Relaxed structures from a DFT study of In on Si's site next to S on Si's site in Si (Fd-3m)

They can include metastable forms, forms that only their symmetry keeps from distorting, and reference structures, such as a clean host or a free molecule. Many lattices were held, and may come from another functional. Learned potentials proposed many of the starting structures, and made any amorphous part.

A supercell with the defect (1 In, 1 S and 214 Si atoms, charge +1), relaxed in r2SCAN:
216
Lattice="16.3327 0 0 0 0 16.3327 0 -16.3327 0" pbc="T T T"
Si 11.567 -15.651 0.679
Si 0.681 -15.65 0.679
Si 6.135 -15.65 0.69
Si 3.404 -12.928 0.683
Si 8.848 -12.928 0.679
Si 14.29 -12.929 0.68
Si 0.681 -10.198 0.691
Si 6.126 -10.208 0.68
Si 11.567 -10.21 0.68
Si 3.403 -7.486 0.679
Si 8.847 -7.487 0.681
Si 14.288 -7.497 0.691
Si 0.681 -4.768 0.681
Si 6.125 -4.765 0.679
Si 11.566 -4.765 0.684
Si 3.406 -2.043 0.68
Si 8.838 -2.044 0.69
Si 14.289 -2.042 0.679
Si 4.767 -14.287 2.041
Si 10.207 -14.288 2.038
Si 15.653 -14.289 2.039
Si 2.045 -11.572 2.046
Si 7.487 -11.568 2.04
Si 12.929 -11.568 2.038
Si 4.765 -8.848 2.04
Si 10.208 -8.847 2.041
Si 15.652 -8.841 2.047
Si 2.043 -6.126 2.039
Si 7.487 -6.125 2.04
Si 12.927 -6.127 2.042
Si 4.766 -3.403 2.038
Si 10.212 -3.404 2.047
Si 15.651 -3.405 2.036
Si 2.045 -0.678 2.035
Si 7.482 -0.68 2.046
Si 12.929 -0.681 2.039
Si 3.403 -15.652 3.398
Si 8.838 -15.65 3.392
Si 14.283 -15.644 3.395
Si 0.677 -12.937 3.409
Si 6.125 -12.928 3.403
Si 11.565 -12.927 3.398
Si 3.404 -10.209 3.403
Si 8.847 -10.208 3.402
Si 14.289 -10.199 3.393
Si 0.685 -7.485 3.404
Si 6.127 -7.489 3.4
Si 11.567 -7.486 3.403
Si 3.411 -4.772 3.394
Si 8.849 -4.765 3.403
Si 14.292 -4.764 3.399
Si 0.681 -2.042 3.39
Si 6.125 -2.046 3.402
Si 11.576 -2.039 3.409
Si 15.652 -11.549 4.743
Si 2.045 -3.405 4.741
Si 10.188 -0.68 4.742
Si 15.652 -0.679 4.743
Si 2.049 -14.303 4.774
Si 7.486 -14.287 4.76
Si 12.925 -14.285 4.758
Si 4.764 -11.569 4.763
Si 10.207 -11.567 4.762
Si 2.043 -8.849 4.762
Si 7.488 -8.848 4.762
Si 12.927 -8.846 4.761
Si 4.768 -6.128 4.76
Si 10.209 -6.124 4.764
Si 15.643 -6.132 4.757
Si 7.489 -3.403 4.761
Si 12.943 -3.409 4.775
Si 4.773 -0.67 4.754
Si 0.644 -15.656 6.132
Si 6.129 -15.652 6.124
Si 11.533 -15.649 6.089
Si 3.399 -12.929 6.128
Si 8.844 -12.928 6.123
Si 14.288 -12.895 6.089
Si 0.681 -10.208 6.122
Si 6.124 -10.209 6.124
Si 11.567 -10.206 6.124
Si 3.411 -7.495 6.116
Si 8.848 -7.486 6.124
Si 14.291 -7.49 6.125
Si 0.709 -4.788 6.1
Si 6.133 -4.772 6.116
Si 11.568 -4.76 6.129
Si 3.429 -2.069 6.099
Si 8.847 -2.043 6.121
Si 14.296 -2.006 6.133
Si 15.646 -3.456 7.436
Si 2.096 -0.673 7.431
Si 12.876 -0.663 7.45
Si 4.753 -14.303 7.478
Si 10.204 -14.286 7.482
Si 15.636 -14.238 7.451
Si 2.039 -11.568 7.488
Si 7.481 -11.572 7.482
Si 12.926 -11.565 7.483
Si 15.65 -8.853 7.484
Si 4.765 -8.849 7.484
Si 10.212 -8.841 7.483
Si 2.045 -6.148 7.482
Si 7.488 -6.126 7.484
Si 12.943 -6.113 7.478
Si 4.787 -3.405 7.482
Si 10.207 -3.4 7.488
Si 7.492 -0.678 7.483
Si 14.193 -15.555 8.708
S 0.809 -2.165 8.718
Si 8.848 -15.65 8.846
Si 0.677 -12.925 8.85
Si 11.547 -12.909 8.847
Si 3.405 -10.208 8.846
Si 8.837 -10.198 8.846
Si 14.288 -10.21 8.847
Si 0.68 -7.499 8.847
Si 6.124 -7.485 8.842
Si 3.427 -4.788 8.818
Si 8.846 -4.767 8.846
Si 6.138 -2.042 8.846
Si 11.564 -2.039 8.85
Si 3.395 -15.656 8.883
Si 6.118 -12.937 8.85
Si 11.575 -7.48 8.851
Si 14.294 -4.757 8.885
Si 7.488 -14.289 10.207
Si 12.908 -14.269 10.193
Si 2.076 -14.238 10.224
Si 10.193 -11.554 10.207
Si 15.65 -11.566 10.21
Si 4.784 -11.549 10.208
Si 2.044 -8.853 10.21
Si 12.928 -8.85 10.208
Si 7.48 -8.841 10.208
Si 4.771 -6.132 10.217
Si 10.187 -6.146 10.208
Si 15.65 -6.147 10.21
Si 2.092 -3.456 10.214
Si 7.492 -3.404 10.209
Si 12.875 -3.439 10.225
Si 4.785 -0.679 10.208
Si 10.205 -0.678 10.209
In 15.564 -0.597 10.296
Si 11.576 -15.657 11.564
Si 6.132 -15.644 11.577
Si 3.438 -12.895 11.572
Si 8.848 -12.929 11.57
Si 14.296 -12.938 11.565
Si 0.68 -10.21 11.572
Si 6.135 -10.199 11.571
Si 11.567 -10.21 11.571
Si 3.402 -7.49 11.568
Si 8.837 -7.497 11.572
Si 14.282 -7.495 11.578
Si 0.642 -4.757 11.566
Si 6.128 -4.764 11.568
Si 11.532 -4.801 11.573
Si 3.394 -2.006 11.564
Si 8.848 -2.042 11.571
Si 0.819 -15.555 11.667
Si 14.19 -2.184 11.67
Si 4.769 -14.285 12.935
Si 10.213 -14.295 12.926
Si 2.045 -11.565 12.934
Si 7.489 -11.568 12.931
Si 12.934 -11.575 12.926
Si 15.652 -8.85 12.932
Si 4.766 -8.846 12.933
Si 10.207 -8.85 12.932
Si 2.049 -6.113 12.917
Si 7.485 -6.127 12.933
Si 12.924 -6.131 12.936
Si 4.752 -3.409 12.917
Si 10.204 -3.405 12.934
Si 7.489 -0.681 12.931
Si 15.667 -14.269 12.952
Si 15.635 -3.439 12.985
Si 2.078 -0.663 12.984
Si 12.908 -0.694 12.952
Si 8.848 -15.651 14.293
Si 14.296 -15.657 14.284
Si 3.438 -15.649 14.327
Si 0.68 -12.909 14.313
Si 6.129 -12.926 14.295
Si 11.57 -12.933 14.289
Si 3.404 -10.206 14.293
Si 8.848 -10.21 14.293
Si 14.289 -10.21 14.293
Si 0.676 -7.479 14.285
Si 6.124 -7.486 14.293
Si 11.564 -7.491 14.296
Si 3.399 -4.76 14.292
Si 8.844 -4.765 14.294
Si 14.286 -4.801 14.328
Si 0.678 -2.039 14.296
Si 6.118 -2.039 14.284
Si 11.548 -2.042 14.312
Si 12.934 -14.295 15.647
Si 2.044 -8.841 15.648
Si 7.48 -3.404 15.648
Si 2.045 -14.287 15.656
Si 7.489 -14.288 15.653
Si 4.765 -11.567 15.653
Si 10.21 -11.57 15.65
Si 15.653 -11.554 15.667
Si 7.487 -8.847 15.652
Si 12.928 -8.85 15.653
Si 4.763 -6.124 15.651
Si 10.207 -6.125 15.653
Si 15.651 -6.145 15.673
Si 2.039 -3.4 15.653
Si 12.926 -3.405 15.656
Si 4.785 -0.68 15.672
Si 10.193 -0.681 15.667
Si 15.651 -0.678 15.655
